Relaxed structures from a DFT study of the Si vacancy at the Si core of the basal 90° Shockley partial in SiC (P63mc)

They can include metastable forms and reference structures, such as a clean host or a free molecule. Learned potentials proposed many of the starting structures, and made any amorphous part.

The defect in the dipole's cell (C448Si447, net moment 2 μB), relaxed in r2SCAN:
895
Lattice="19.5304 -20.1947 -1.4829 17.7455 20.1947 1.5496 0 0 12.3107" pbc="T T T"
C 7.011 -2.979 -0.085
Si 5.332 -2.254 -0.103
C 19.093 -17.97 -0.028
Si 20.893 -17.345 -0.032
C 20.979 -15.451 -0.009
C 15.682 -15.426 -0.003
Si 17.457 -14.802 -0.003
Si 22.773 -14.827 -0.005
C 17.497 -12.907 0.015
C 22.814 -12.921 0.019
Si 15.735 -12.276 0.019
Si 21.041 -12.285 0.019
Si 26.389 -12.316 0.04
C 10.43 -10.419 0.031
C 15.737 -10.396 0.034
C 21.054 -10.388 0.036
C 26.4 -10.398 0.044
Si 13.964 -9.78 0.037
Si 19.275 -9.757 0.038
Si 24.621 -9.747 0.041
C 8.65 -7.953 0.009
C 29.975 -7.831 0.044
Si 10.422 -7.358 0.04
C 31.811 -5.317 0.024
Si 6.936 -4.853 -0.032
Si 28.206 -4.613 0.025
C 33.723 -2.808 -0.002
C 28.232 -2.675 -0.004
Si 31.951 -2.152 -0.014
Si 26.362 -2.128 0.006
C 13.944 -7.9 0.052
C 19.256 -7.86 0.055
C 24.62 -7.83 0.051
Si 15.7 -7.257 0.058
Si 21.028 -7.225 0.055
Si 26.404 -7.183 0.052
C 10.415 -5.508 0.062
C 15.65 -5.373 0.08
C 20.978 -5.333 0.072
C 26.398 -5.263 0.055
Si 12.142 -4.819 0.082
Si 17.398 -4.725 0.08
Si 22.748 -4.684 0.073
C 12.087 -2.934 0.128
C 17.285 -2.832 0.101
C 22.637 -2.79 0.095
Si 15.488 -2.218 0.116
Si 20.807 -2.181 0.097
C 15.263 -0.333 0.144
C 20.592 -0.297 0.119
Si 18.782 0.326 0.117
Si 10.322 -2.408 0.154
Si 13.433 0.278 0.192
C 9.899 -0.574 0.45
C 8.309 -0.559 1.098
C 4.434 -2.875 1.448
Si 7.891 -2.392 1.44
C 2.924 -0.317 1.414
C 29.519 -0.19 1.392
Si 4.755 0.293 1.366
C 4.934 2.184 1.429
Si 6.776 2.767 1.436
Si 18.236 -17.332 1.514
C 23.654 -15.471 1.53
C 18.323 -15.44 1.532
Si 14.834 -14.77 1.541
Si 20.106 -14.811 1.534
Si 7.769 -7.351 1.541
C 7.781 -5.495 1.522
C 30.996 -2.758 1.538
Si 2.709 -2.213 1.452
Si 34.66 -2.184 1.531
Si 29.207 -2.063 1.52
C 34.858 -0.29 1.501
Si 36.668 0.334 1.507
Si 31.352 0.389 1.468
C 31.568 2.274 1.524
Si 33.346 2.88 1.526
C 6.818 4.676 1.491
C 12.208 9.776 1.547
Si 10.431 10.434 1.538
Si 15.777 10.408 1.549
C 15.8 12.311 1.529
C 21.101 12.284 1.536
Si 17.584 12.933 1.528
Si 22.873 12.887 1.537
Si 12.242 12.973 1.524
C 17.642 14.827 1.507
C 22.909 14.764 1.512
Si 14.095 15.487 1.503
Si 19.433 15.453 1.502
C 19.549 17.351 1.471
Si 17.804 17.997 1.474
C 14.859 -12.889 1.557
C 20.15 -12.911 1.554
C 25.487 -12.945 1.572
Si 13.092 -12.272 1.56
Si 18.382 -12.28 1.557
Si 23.712 -12.294 1.563
C 13.089 -10.405 1.573
C 18.39 -10.391 1.574
C 23.727 -10.387 1.577
Si 11.314 -9.808 1.572
Si 16.615 -9.763 1.577
Si 21.947 -9.748 1.577
Si 27.293 -9.749 1.586
C 11.304 -7.946 1.58
C 16.593 -7.873 1.594
C 21.938 -7.84 1.591
C 27.299 -7.821 1.589
Si 13.056 -7.298 1.593
Si 18.357 -7.239 1.596
Si 23.719 -7.196 1.591
Si 29.085 -7.181 1.585
C 13.023 -5.424 1.617
C 18.303 -5.351 1.614
C 23.689 -5.286 1.602
C 29.101 -5.254 1.575
Si 9.544 -4.918 1.602
Si 14.757 -4.751 1.623
Si 20.063 -4.708 1.614
Si 30.925 -4.662 1.562
Si 25.474 -4.612 1.591
C 19.947 -2.816 1.632
C 25.419 -2.662 1.589
Si 18.136 -2.199 1.64
Si 23.542 -2.125 1.608
C 23.349 -0.246 1.627
Si 21.48 0.354 1.634
C 10.511 2.084 1.645
C 15.944 2.203 1.643
C 21.26 2.237 1.636
Si 12.307 2.768 1.643
Si 17.707 2.839 1.632
Si 22.986 2.903 1.647
Si 28.174 3.008 1.571
C 12.239 4.671 1.6
C 17.618 4.728 1.608
C 22.922 4.777 1.622
C 28.171 4.855 1.57
Si 8.626 5.286 1.557
Si 14.023 5.331 1.599
Si 19.382 5.368 1.607
Si 24.673 5.417 1.617
Si 29.944 5.443 1.56
C 8.636 7.218 1.55
C 13.993 7.239 1.576
C 19.341 7.26 1.586
C 24.648 7.291 1.59
C 29.952 7.314 1.571
Si 12.206 7.863 1.566
Si 17.56 7.881 1.578
Si 22.873 7.892 1.587
Si 28.179 7.916 1.575
C 17.552 9.773 1.557
C 22.86 9.765 1.568
Si 21.091 10.397 1.559
Si 26.399 10.378 1.573
C 9.559 -3.087 1.665
C 14.656 -2.859 1.653
Si 12.872 -2.26 1.676
C 17.934 -0.314 1.656
Si 16.116 0.31 1.673
C 12.582 -0.378 1.758
C 26.508 2.169 1.785
Si 10.708 0.185 1.889
C 26.902 0.768 2.399
Si 7.491 0.206 2.746
C 5.616 -0.36 2.876
Si 28.758 0.615 2.878
Si 20.894 -17.345 3.046
Si 6.936 -4.853 3.046
C 7.011 -2.979 2.993
Si 5.331 -2.254 2.975
C 32.212 -0.26 3.002
Si 2.064 0.322 2.962
Si 34.015 0.351 3.037
C 7.684 2.104 2.966
C 2.234 2.213 2.985
Si 4.051 2.826 2.977
Si 5.928 5.332 3.031
C 14.973 14.843 3.045
C 20.288 14.809 3.046
Si 22.07 15.423 3.042
Si 16.775 15.467 3.042
C 16.887 17.366 3.018
C 19.095 -17.968 3.05
C 15.688 -15.421 3.076
C 20.98 -15.45 3.069
Si 17.461 -14.799 3.076
Si 22.773 -14.826 3.073
C 17.5 -12.905 3.093
C 22.814 -12.92 3.096
Si 15.737 -12.272 3.098
Si 21.041 -12.283 3.096
Si 26.388 -12.314 3.118
C 10.43 -10.415 3.11
C 15.738 -10.393 3.113
C 21.055 -10.385 3.112
C 26.4 -10.396 3.122
Si 13.964 -9.778 3.115
Si 19.276 -9.755 3.116
Si 24.621 -9.743 3.118
C 8.649 -7.953 3.087
C 13.944 -7.899 3.13
C 19.258 -7.857 3.132
C 24.621 -7.822 3.128
C 29.976 -7.83 3.124
Si 10.422 -7.358 3.118
Si 15.7 -7.257 3.136
Si 21.032 -7.221 3.133
Si 26.402 -7.168 3.125
C 10.415 -5.508 3.139
C 20.985 -5.327 3.146
C 31.813 -5.316 3.104
C 26.392 -5.238 3.129
Si 22.756 -4.671 3.142
Si 28.188 -4.577 3.105
C 22.659 -2.773 3.15
C 33.73 -2.809 3.077
C 28.19 -2.609 3.074
Si 31.962 -2.148 3.065
Si 26.298 -2.003 3.145
C 34.195 2.24 3.062
C 29.036 2.429 3.089
Si 9.545 2.691 3.136
Si 30.778 2.96 3.076
C 9.528 4.625 3.115
C 14.938 4.71 3.144
C 30.818 4.828 3.094
Si 11.321 5.295 3.129
Si 16.712 5.354 3.141
Si 27.304 5.466 3.116
C 11.311 7.219 3.107
C 16.673 7.253 3.12
C 21.997 7.273 3.13
C 27.297 7.325 3.115
Si 9.531 7.864 3.09
Si 14.886 7.873 3.112
Si 20.221 7.887 3.122
Si 25.522 7.91 3.124
C 9.538 9.786 3.078
C 14.883 9.773 3.091
C 20.209 9.77 3.101
C 25.512 9.771 3.113
Si 13.106 10.416 3.083
Si 18.439 10.406 3.093
Si 23.74 10.386 3.104
C 13.127 12.329 3.066
C 18.458 12.301 3.07
C 23.741 12.259 3.082
Si 14.92 12.946 3.064
Si 20.235 12.919 3.07
C 15.65 -5.373 3.157
Si 12.142 -4.819 3.16
Si 17.399 -4.725 3.157
C 12.086 -2.934 3.205
C 17.285 -2.833 3.177
Si 10.322 -2.408 3.232
Si 15.488 -2.218 3.192
Si 20.822 -2.179 3.163
C 15.263 -0.333 3.22
C 20.629 -0.296 3.173
Si 18.799 0.327 3.182
Si 24.145 0.41 3.2
C 13.249 2.17 3.194
C 18.616 2.218 3.173
C 23.879 2.282 3.184
Si 15.024 2.818 3.177
Si 20.366 2.854 3.171
Si 25.589 2.955 3.222
C 20.28 4.741 3.15
C 25.557 4.818 3.154
Si 22.033 5.39 3.154
C 26.016 -0.086 3.28
Si 13.433 0.278 3.269
C 9.899 -0.575 3.528
C 8.309 -0.559 4.176
C 29.581 -0.176 4.414
Si 4.754 0.293 4.444
C 4.434 -2.875 4.526
Si 7.891 -2.392 4.518
Si 2.709 -2.213 4.53
C 2.923 -0.317 4.493
Si 31.385 0.394 4.526
C 4.934 2.184 4.507
Si 6.775 2.767 4.514
C 19.549 17.351 4.549
C 17.995 19.893 4.528
Si 18.238 -17.332 4.594
C 23.654 -15.471 4.608
C 18.325 -15.44 4.611
Si 14.832 -14.773 4.618
Si 20.107 -14.81 4.612
C 14.858 -12.891 4.634
C 20.151 -12.91 4.631
C 25.487 -12.945 4.65
Si 13.092 -12.27 4.64
Si 18.383 -12.28 4.635
Si 23.712 -12.293 4.64
Si 7.768 -7.351 4.62
C 7.781 -5.495 4.6
C 29.095 -5.236 4.647
Si 30.923 -4.657 4.64
C 30.994 -2.754 4.614
Si 34.663 -2.183 4.61
Si 29.207 -2.041 4.584
C 34.864 -0.289 4.58
Si 36.67 0.335 4.586
C 31.587 2.28 4.603
Si 33.358 2.884 4.607
Si 28.173 3.038 4.642
C 6.818 4.676 4.569
C 28.182 4.881 4.647
Si 8.626 5.286 4.635
Si 29.951 5.458 4.637
C 8.636 7.218 4.628
C 29.956 7.325 4.649
Si 12.205 7.863 4.644
C 12.208 9.776 4.625
C 17.552 9.773 4.635
C 22.859 9.767 4.646
Si 10.432 10.435 4.617
Si 15.777 10.408 4.627
Si 21.091 10.398 4.636
C 15.8 12.311 4.606
C 21.101 12.285 4.613
Si 17.584 12.933 4.605
Si 22.873 12.887 4.615
Si 12.243 12.974 4.603
C 17.642 14.826 4.584
C 22.909 14.764 4.59
Si 14.097 15.487 4.582
Si 19.433 15.453 4.58
Si 17.804 17.997 4.551
C 13.089 -10.404 4.652
C 18.391 -10.39 4.651
C 23.727 -10.386 4.653
Si 11.314 -9.808 4.652
Si 16.616 -9.762 4.655
Si 21.946 -9.748 4.654
Si 27.292 -9.745 4.662
C 11.304 -7.946 4.658
C 16.593 -7.872 4.672
C 21.936 -7.841 4.669
C 27.297 -7.813 4.663
Si 13.056 -7.298 4.672
Si 18.358 -7.238 4.674
Si 23.715 -7.196 4.669
Si 29.082 -7.171 4.659
C 13.023 -5.424 4.695
C 18.305 -5.35 4.691
C 23.681 -5.29 4.679
Si 9.544 -4.918 4.68
Si 14.757 -4.751 4.701
Si 20.066 -4.706 4.689
Si 25.461 -4.613 4.671
C 9.559 -3.088 4.742
C 14.657 -2.859 4.73
C 19.953 -2.813 4.701
C 25.385 -2.691 4.68
Si 18.141 -2.199 4.712
Si 23.518 -2.136 4.699
C 17.942 -0.314 4.723
C 23.29 -0.26 4.729
Si 16.12 0.31 4.745
Si 21.463 0.346 4.719
C 10.512 2.084 4.723
C 15.945 2.202 4.719
C 21.26 2.233 4.712
Si 12.306 2.768 4.72
Si 17.708 2.838 4.708
Si 22.996 2.882 4.721
C 12.238 4.671 4.678
C 17.618 4.727 4.684
C 22.925 4.765 4.694
Si 14.023 5.331 4.677
Si 19.383 5.367 4.684
Si 24.669 5.426 4.692
C 13.993 7.239 4.654
C 19.341 7.26 4.663
C 24.647 7.297 4.667
Si 17.56 7.881 4.656
Si 22.872 7.895 4.665
Si 28.181 7.922 4.654
Si 26.398 10.379 4.651
Si 12.872 -2.261 4.753
C 12.582 -0.378 4.835
C 26.437 2.409 4.774
Si 10.708 0.185 4.966
Si 26.641 0.575 5.023
Si 7.491 0.206 5.824
Si 28.826 0.561 5.941
C 5.616 -0.36 5.954
Si 2.063 0.322 6.042
C 7.684 2.104 6.043
C 19.093 -17.969 6.131
Si 20.893 -17.345 6.125
C 20.979 -15.45 6.147
Si 6.935 -4.853 6.124
C 7.01 -2.979 6.071
Si 5.331 -2.254 6.053
Si 31.96 -2.148 6.142
C 32.214 -0.26 6.079
Si 34.017 0.351 6.115
C 2.233 2.214 6.063
C 34.199 2.241 6.142
Si 4.05 2.826 6.055
Si 30.767 2.95 6.149
Si 5.928 5.332 6.109
C 13.128 12.328 6.144
C 18.458 12.301 6.148
Si 14.92 12.946 6.142
Si 20.235 12.92 6.148
C 14.974 14.842 6.124
C 20.288 14.809 6.124
Si 22.07 15.423 6.12
Si 16.776 15.467 6.12
C 16.889 17.365 6.096
C 15.685 -15.424 6.153
Si 17.458 -14.801 6.154
Si 22.773 -14.826 6.151
C 17.498 -12.906 6.171
C 22.814 -12.92 6.174
Si 15.736 -12.275 6.176
Si 21.041 -12.284 6.174
Si 26.388 -12.314 6.195
C 10.429 -10.418 6.189
C 15.738 -10.395 6.191
C 21.054 -10.388 6.189
C 26.4 -10.395 6.198
Si 13.964 -9.779 6.194
Si 19.275 -9.757 6.193
Si 24.621 -9.744 6.195
C 8.649 -7.954 6.165
C 13.945 -7.9 6.209
C 19.256 -7.859 6.209
C 24.618 -7.825 6.205
C 29.974 -7.827 6.198
Si 10.422 -7.358 6.197
Si 15.7 -7.257 6.214
Si 21.028 -7.225 6.211
Si 26.401 -7.171 6.203
C 10.415 -5.509 6.217
C 15.651 -5.373 6.234
C 20.978 -5.332 6.225
C 31.812 -5.317 6.18
C 26.385 -5.245 6.207
Si 12.142 -4.819 6.238
Si 17.4 -4.724 6.234
Si 22.748 -4.683 6.223
Si 28.182 -4.573 6.182
C 22.639 -2.788 6.236
C 33.729 -2.81 6.153
C 28.171 -2.599 6.153
Si 20.81 -2.181 6.244
C 18.612 2.217 6.249
C 29.013 2.405 6.156
Si 9.545 2.691 6.213
Si 20.363 2.853 6.247
C 9.528 4.625 6.192
C 14.938 4.71 6.221
C 20.28 4.74 6.226
C 25.545 4.839 6.241
C 30.813 4.822 6.169
Si 11.321 5.295 6.207
Si 16.713 5.354 6.218
Si 22.035 5.384 6.229
Si 27.3 5.471 6.194
C 11.311 7.219 6.184
C 16.673 7.253 6.197
C 21.999 7.27 6.206
C 27.296 7.329 6.194
Si 9.53 7.864 6.168
Si 14.886 7.873 6.19
Si 20.222 7.885 6.199
Si 25.52 7.91 6.205
C 9.537 9.788 6.155
C 14.884 9.773 6.169
C 20.209 9.769 6.178
C 25.511 9.771 6.192
Si 13.106 10.416 6.161
Si 18.44 10.405 6.17
Si 23.739 10.386 6.182
C 23.741 12.26 6.16
C 12.087 -2.934 6.283
C 17.288 -2.832 6.252
Si 10.322 -2.408 6.31
Si 15.49 -2.218 6.268
Si 26.233 -2.066 6.262
C 15.265 -0.333 6.294
C 20.601 -0.298 6.253
Si 13.434 0.278 6.345
Si 18.787 0.326 6.259
Si 24.058 0.375 6.324
C 13.249 2.17 6.271
C 23.868 2.265 6.269
Si 15.024 2.818 6.254
Si 25.568 2.981 6.294
C 25.838 -0.222 6.481
C 9.899 -0.574 6.605
C 8.31 -0.559 7.254
C 29.604 -0.196 7.507
Si 4.754 0.293 7.522
C 4.434 -2.875 7.604
Si 7.891 -2.392 7.596
Si 2.709 -2.213 7.608
C 2.923 -0.317 7.571
Si 31.389 0.387 7.611
C 4.934 2.184 7.585
Si 6.775 2.767 7.591
C 6.818 4.676 7.646
C 19.549 17.351 7.627
Si 17.804 17.997 7.63
C 17.993 19.893 7.608
Si 18.232 -17.334 7.672
C 23.654 -15.471 7.685
C 18.321 -15.442 7.689
Si 14.826 -14.779 7.695
Si 20.105 -14.812 7.69
C 14.855 -12.896 7.712
C 20.149 -12.912 7.709
C 25.487 -12.946 7.727
Si 13.089 -12.276 7.718
Si 18.381 -12.282 7.713
Si 23.712 -12.294 7.718
C 13.088 -10.409 7.73
C 18.39 -10.392 7.729
C 23.726 -10.388 7.73
Si 11.314 -9.809 7.73
Si 16.615 -9.764 7.733
Si 21.943 -9.753 7.732
Si 27.292 -9.748 7.739
C 11.305 -7.947 7.736
C 16.592 -7.873 7.75
C 21.931 -7.848 7.747
C 27.297 -7.819 7.739
Si 7.769 -7.352 7.697
Si 13.057 -7.298 7.749
Si 23.709 -7.208 7.748
Si 29.081 -7.174 7.734
C 7.781 -5.496 7.678
C 29.094 -5.24 7.721
Si 30.923 -4.662 7.715
C 30.993 -2.762 7.689
Si 34.659 -2.184 7.688
Si 29.203 -2.055 7.663
C 34.853 -0.289 7.665
Si 36.665 0.334 7.667
C 31.579 2.274 7.679
Si 33.351 2.882 7.684
Si 28.159 3.018 7.713
C 28.175 4.866 7.721
Si 8.626 5.286 7.712
Si 29.945 5.45 7.712
C 8.636 7.218 7.705
C 13.993 7.239 7.731
C 19.342 7.26 7.74
C 29.953 7.319 7.725
Si 12.205 7.863 7.721
Si 17.561 7.881 7.733
Si 22.872 7.895 7.743
Si 28.179 7.918 7.734
C 12.208 9.777 7.702
C 17.552 9.772 7.712
C 22.858 9.767 7.723
Si 10.431 10.437 7.693
Si 15.778 10.408 7.705
Si 21.091 10.398 7.714
Si 26.398 10.376 7.73
C 15.801 12.311 7.684
C 21.101 12.285 7.691
Si 17.585 12.933 7.683
Si 22.873 12.887 7.693
Si 12.243 12.974 7.679
C 17.643 14.826 7.662
C 22.909 14.764 7.668
Si 14.097 15.487 7.659
Si 19.433 15.453 7.658
Si 18.356 -7.24 7.752
C 13.023 -5.424 7.772
C 18.302 -5.351 7.769
C 23.668 -5.309 7.76
Si 9.544 -4.918 7.757
Si 14.758 -4.751 7.778
Si 20.062 -4.709 7.768
Si 25.448 -4.648 7.76
C 9.559 -3.088 7.82
C 14.658 -2.858 7.807
C 19.947 -2.816 7.783
C 25.351 -2.755 7.783
Si 12.873 -2.26 7.831
Si 18.136 -2.198 7.792
Si 23.492 -2.154 7.789
C 17.93 -0.313 7.801
C 23.207 -0.279 7.831
Si 16.115 0.31 7.823
Si 21.417 0.342 7.809
C 10.512 2.084 7.8
C 15.943 2.203 7.797
C 21.248 2.232 7.791
C 26.423 2.386 7.829
Si 12.307 2.768 7.797
Si 17.705 2.838 7.785
Si 22.986 2.879 7.801
C 12.239 4.671 7.755
C 17.618 4.727 7.762
C 22.921 4.762 7.774
Si 14.023 5.331 7.754
Si 19.382 5.367 7.761
Si 24.664 5.426 7.779
C 24.644 7.297 7.751
C 12.584 -0.378 7.912
Si 10.709 0.185 8.043
Si 26.603 0.541 8.089
Si 7.491 0.206 8.901
C 5.617 -0.36 9.031
Si 28.784 0.542 9.002
C 7.011 -2.979 9.148
Si 5.331 -2.254 9.13
Si 2.063 0.322 9.119
C 7.684 2.104 9.121
C 2.233 2.213 9.141
Si 4.05 2.826 9.133
C 19.092 -17.97 9.207
Si 20.892 -17.346 9.202
C 20.978 -15.451 9.224
C 15.678 -15.428 9.231
Si 17.454 -14.803 9.231
Si 22.772 -14.827 9.228
C 17.496 -12.909 9.249
C 8.65 -7.955 9.243
Si 6.935 -4.853 9.201
C 33.726 -2.809 9.23
C 28.163 -2.616 9.23
Si 31.955 -2.152 9.219
C 32.185 -0.261 9.179
Si 34.001 0.35 9.204
C 34.189 2.239 9.222
C 28.997 2.383 9.226
Si 30.751 2.939 9.222
C 30.805 4.812 9.245
Si 5.928 5.332 9.186
Si 9.531 7.863 9.245
C 9.537 9.786 9.231
C 14.884 9.772 9.247
Si 13.106 10.416 9.238
Si 18.439 10.405 9.248
C 13.128 12.328 9.221
C 18.458 12.301 9.226
C 23.741 12.257 9.238
Si 14.92 12.945 9.22
Si 20.235 12.919 9.225
C 14.974 14.842 9.201
C 20.288 14.809 9.202
Si 22.07 15.422 9.198
Si 16.775 15.467 9.197
C 16.887 17.366 9.174
C 22.813 -12.921 9.252
Si 15.733 -12.278 9.253
Si 21.04 -12.286 9.252
Si 26.389 -12.316 9.273
C 10.429 -10.422 9.266
C 15.737 -10.397 9.269
C 21.053 -10.39 9.268
C 26.4 -10.398 9.276
Si 13.964 -9.781 9.271
Si 19.274 -9.758 9.271
Si 24.62 -9.749 9.273
C 13.944 -7.901 9.286
C 19.254 -7.861 9.287
C 24.617 -7.832 9.284
C 29.975 -7.832 9.273
Si 10.422 -7.358 9.274
Si 15.7 -7.257 9.292
Si 21.026 -7.228 9.289
Si 26.402 -7.185 9.283
C 10.415 -5.509 9.295
C 15.65 -5.373 9.312
C 20.974 -5.336 9.304
C 26.387 -5.268 9.288
C 31.812 -5.319 9.256
Si 12.142 -4.819 9.315
Si 17.399 -4.724 9.313
Si 22.743 -4.691 9.306
Si 28.179 -4.586 9.258
C 17.287 -2.831 9.332
C 22.628 -2.797 9.327
Si 15.489 -2.217 9.347
Si 20.799 -2.182 9.328
Si 26.212 -2.088 9.33
C 20.569 -0.3 9.341
Si 18.771 0.325 9.342
C 13.249 2.17 9.349
C 18.606 2.218 9.328
C 23.856 2.256 9.346
Si 9.545 2.691 9.291
Si 15.024 2.818 9.332
Si 20.357 2.855 9.326
C 9.528 4.625 9.27
C 14.938 4.71 9.299
C 20.278 4.741 9.305
C 25.546 4.811 9.323
Si 11.321 5.295 9.284
Si 16.713 5.354 9.296
Si 22.032 5.389 9.305
Si 27.298 5.451 9.274
C 11.311 7.219 9.262
C 16.673 7.253 9.275
C 21.997 7.272 9.284
C 27.296 7.315 9.272
Si 14.886 7.872 9.267
Si 20.222 7.886 9.277
Si 25.522 7.902 9.287
C 20.209 9.769 9.256
C 25.512 9.766 9.272
Si 23.74 10.383 9.26
C 12.087 -2.934 9.36
Si 10.323 -2.408 9.387
C 15.265 -0.332 9.374
Si 13.434 0.278 9.424
Si 24.02 0.361 9.387
Si 25.568 2.94 9.375
C 25.792 -0.254 9.559
C 9.899 -0.575 9.683
C 8.31 -0.559 10.331
C 2.924 -0.318 10.648
C 29.482 -0.186 10.623
Si 4.755 0.292 10.599
Si 18.231 -17.334 10.748
C 4.434 -2.875 10.681
Si 7.891 -2.392 10.673
Si 2.709 -2.213 10.685
Si 29.197 -2.069 10.738
C 34.853 -0.29 10.742
Si 36.665 0.334 10.744
Si 31.329 0.39 10.704
C 4.934 2.183 10.662
Si 6.776 2.767 10.669
C 6.818 4.675 10.724
C 17.642 14.827 10.74
C 22.909 14.763 10.746
Si 14.096 15.486 10.736
Si 19.433 15.453 10.735
C 19.548 17.351 10.705
Si 17.803 17.997 10.708
C 17.992 19.893 10.686
C 23.654 -15.471 10.763
C 18.321 -15.442 10.766
Si 14.821 -14.784 10.773
Si 20.105 -14.812 10.767
C 14.852 -12.899 10.79
C 20.149 -12.912 10.787
C 25.488 -12.946 10.805
Si 13.087 -12.278 10.793
Si 18.381 -12.282 10.79
Si 23.712 -12.295 10.796
C 13.088 -10.41 10.806
C 18.39 -10.393 10.807
C 23.726 -10.389 10.809
Si 11.314 -9.81 10.806
Si 16.615 -9.764 10.81
Si 21.943 -9.754 10.81
Si 27.293 -9.751 10.818
C 11.305 -7.947 10.813
C 16.592 -7.873 10.827
C 21.93 -7.851 10.824
C 27.298 -7.825 10.82
Si 7.769 -7.352 10.774
Si 13.057 -7.298 10.826
Si 18.356 -7.24 10.829
Si 23.708 -7.213 10.826
Si 29.084 -7.183 10.81
C 7.781 -5.495 10.755
C 18.302 -5.352 10.848
C 23.667 -5.316 10.84
C 29.099 -5.256 10.793
Si 9.544 -4.918 10.835
Si 20.061 -4.709 10.848
Si 25.449 -4.668 10.835
Si 30.923 -4.663 10.79
C 30.991 -2.759 10.762
Si 34.658 -2.184 10.765
C 31.559 2.271 10.758
Si 33.339 2.878 10.762
Si 28.139 2.972 10.79
C 12.239 4.671 10.833
C 17.617 4.728 10.841
C 22.919 4.772 10.848
C 28.168 4.835 10.8
Si 8.626 5.286 10.79
Si 14.023 5.331 10.832
Si 19.382 5.368 10.839
Si 29.935 5.434 10.79
C 8.636 7.218 10.783
C 13.994 7.239 10.809
C 19.341 7.26 10.818
C 24.65 7.279 10.834
C 29.95 7.308 10.803
Si 12.206 7.862 10.799
Si 17.56 7.881 10.811
Si 22.875 7.887 10.822
Si 28.178 7.913 10.81
C 12.208 9.776 10.779
C 17.552 9.772 10.79
C 22.861 9.762 10.801
Si 10.431 10.434 10.769
Si 15.777 10.408 10.783
Si 21.092 10.395 10.792
Si 26.399 10.376 10.807
C 15.8 12.311 10.762
C 21.102 12.283 10.769
Si 17.584 12.933 10.761
Si 22.873 12.886 10.771
Si 12.242 12.972 10.756
C 13.023 -5.424 10.85
Si 14.757 -4.751 10.856
C 9.559 -3.088 10.897
C 14.658 -2.858 10.885
C 19.944 -2.816 10.868
C 25.355 -2.778 10.854
Si 12.872 -2.26 10.909
Si 18.134 -2.198 10.874
Si 23.492 -2.151 10.87
C 17.93 -0.313 10.89
C 23.18 -0.277 10.899
Si 16.114 0.31 10.906
Si 21.406 0.342 10.883
C 10.512 2.084 10.878
C 15.942 2.203 10.876
C 21.247 2.234 10.868
C 26.422 2.302 10.913
Si 12.307 2.768 10.875
Si 17.705 2.839 10.865
Si 22.979 2.899 10.87
Si 24.676 5.399 10.866
C 12.583 -0.377 10.99
Si 10.708 0.185 11.121
Si 26.327 0.359 11.348
Si 7.491 0.206 11.979
C 5.617 -0.36 12.109
C 32.178 -0.261 12.246
Si 2.064 0.321 12.196
Si 28.677 0.518 12.168
C 7.684 2.104 12.198
C 2.234 2.213 12.218
Si 4.05 2.826 12.21
Si 33.998 0.349 12.275
C 34.188 2.238 12.296
C 28.973 2.36 12.317
Si 30.736 2.926 12.303
C 9.528 4.625 12.348
C 30.797 4.802 12.325
Si 5.928 5.332 12.264
Si 27.302 5.446 12.349
C 11.312 7.218 12.339
C 27.296 7.312 12.348
Si 9.531 7.863 12.323
Si 14.886 7.873 12.345
C 9.538 9.785 12.309
C 14.883 9.772 12.324
C 20.209 9.769 12.334
C 25.514 9.767 12.347
Si 13.106 10.415 12.316
Si 18.439 10.405 12.326
Si 23.741 10.383 12.337
C 13.127 12.328 12.299
C 18.458 12.301 12.303
C 23.741 12.257 12.315
Si 14.919 12.946 12.297
Si 20.235 12.919 12.303
C 14.973 14.843 12.279
C 20.288 14.808 12.279
Si 22.07 15.422 12.275
Si 16.775 15.467 12.275
C 16.886 17.366 12.252
Si 24.087 0.471 12.356
C 13.249 2.17 12.427
C 18.611 2.218 12.408
C 23.842 2.322 12.42
Si 9.545 2.691 12.369
Si 15.024 2.818 12.411
Si 20.362 2.856 12.404
C 14.938 4.71 12.378
C 20.278 4.742 12.384
C 25.569 4.767 12.422
Si 11.321 5.295 12.362
Si 16.712 5.354 12.375
Si 22.032 5.388 12.385
C 16.673 7.253 12.353
C 21.996 7.271 12.363
Si 20.221 7.886 12.355
Si 25.524 7.905 12.361
Si 25.603 2.868 12.472
C 17.995 19.892 13.761
